Relaxed structures: Im-3m Na(100) on Fm-3m LaSe(100)

1 cell of Na(100) on 1 of LaSe(100), with [010] along [011]; the film is strained by +2.8% and +2.8% in the plane and −3.1% along its normal. The learned potential PET-MAD placed the film on the substrate, for up to three pairs of terminations. DFT then relaxed up to 6 Å on each side of the interface, with the rest of the substrate held and the rest of the film rigid, and the same atoms of each slab alone.

The interface (La4Na6Se4), relaxed in r2SCAN+rVV10:
14
Lattice="4.3016 0 0 0 4.3016 0 0 0 35.84" pbc="T T F"
Se 4.301 0.008 6.957
La 2.149 2.159 7.25
La 4.301 0.003 10.107
Se 2.15 2.154 10.152
La 2.149 2.156 13.136
Se 4.3 0.005 13.156
La 4.299 0.008 16.117
Se 2.148 2.159 16.201
Na 2.15 2.166 19.048
Na 0.001 0.017 20.924
Na 2.158 2.17 23.141
Na 0.01 0.021 25.381
Na 2.149 2.156 27.396
Na 4.3 0.01 29.42

The strained slab of Im-3m Na(100) alone (Na6), relaxed in r2SCAN+rVV10:
6
Lattice="4.3016 0 0 0 4.3016 0 0 0 24" pbc="T T F"
Na 2.178 2.16 6.623
Na 0.026 0.009 8.713
Na 2.178 2.163 10.834
Na 0.028 0.015 13.007
Na 2.167 2.151 15.022
Na 0.016 0.004 17.045
